Relaxed surfaces of MnRuSb6 (C2/m)

Miller indices refer to the conventional cell with roughly a = 13.3 Å, b = 9.4 Å, c = 9.4 Å, beta = 134.9°. A slab's termination, or an adsorbate's site, needn't be the most stable one. Unless it was free, the lattice is the bulk crystal's, which may come from another functional.

A (001) slab (4 Mn, 4 Ru and 24 Sb atoms, net moment 13.2 μB), relaxed in r2SCAN:
32
Lattice="8.1355 0 0 -2.7235 7.666 0 0 0 27.7959" pbc="T T F"
Sb 3.195 4.882 7.943
Sb 0.797 3.339 8.394
Sb 5.367 2.193 8.474
Mn 2.426 7.209 8.885
Sb -0.119 7.594 9.51
Sb -1.583 5.063 9.597
Sb 7.154 0.745 10.436
Ru 4.064 5.762 10.437
Ru 1.323 1.918 10.549
Sb 3.648 3.134 10.604
Sb 1.749 6.276 11.565
Sb 0.114 3.928 11.691
Sb 5.426 1.916 12.577
Sb 1.64 0.623 12.826
Sb 5.313 5.873 12.791
Mn 6.745 3.842 13.933
Mn 1.359 7.644 13.863
Sb 0.034 1.756 14.97
Sb 3.752 6.974 15.005
Sb -0.015 5.757 15.219
Sb 3.659 1.424 16.105
Sb 5.325 3.751 16.231
Ru 1.361 1.891 17.247
Sb 1.729 4.489 17.192
Ru 4.066 5.761 17.359
Sb -1.697 6.993 17.36
Sb 5.297 0.205 18.199
Sb 7.192 2.432 18.286
Mn 5.977 4.701 18.911
Sb 0.267 5.794 19.321
Sb 2.876 1.871 19.402
Sb 3.527 4.647 19.853

A (001) slab with CO added as an adsorbate (1 C, 4 Mn, 1 O, 4 Ru and 24 Sb atoms, net moment 12.7 μB), relaxed in r2SCAN with the first 17 atoms held:
34
Lattice="8.1355 0 0 -2.7235 7.666 0 0 0 27.7959" pbc="T T F"
Sb 3.195 4.882 6.693
Sb 0.797 3.339 7.144
Sb 5.367 2.193 7.224
Mn 2.426 7.209 7.635
Sb -1.583 5.063 8.347
Sb -0.119 7.594 8.26
Sb 7.154 0.745 9.186
Ru 4.064 5.762 9.187
Ru 1.323 1.918 9.299
Sb 3.648 3.134 9.354
Sb 1.749 6.276 10.315
Sb 0.114 3.928 10.441
Sb 5.426 1.916 11.327
Sb 5.313 5.873 11.541
Sb 1.64 0.623 11.576
Mn 1.359 7.644 12.613
Mn 6.745 3.842 12.683
Sb 0.035 1.75 13.721
Sb 3.746 6.974 13.75
Sb -0.022 5.762 13.975
Sb 3.661 1.442 14.842
Sb 5.309 3.789 14.996
Sb 1.714 4.489 15.927
Ru 1.374 1.885 16.002
Ru 4.034 5.771 16.109
Sb -1.71 6.963 16.14
Sb 5.304 0.234 16.929
Sb 7.197 2.408 16.961
Mn 5.943 4.601 17.72
Sb 0.179 5.763 18.054
Sb 2.892 1.818 18.161
Sb 3.523 4.666 18.557
C 6.144 3.949 19.476
O 6.351 3.527 20.526
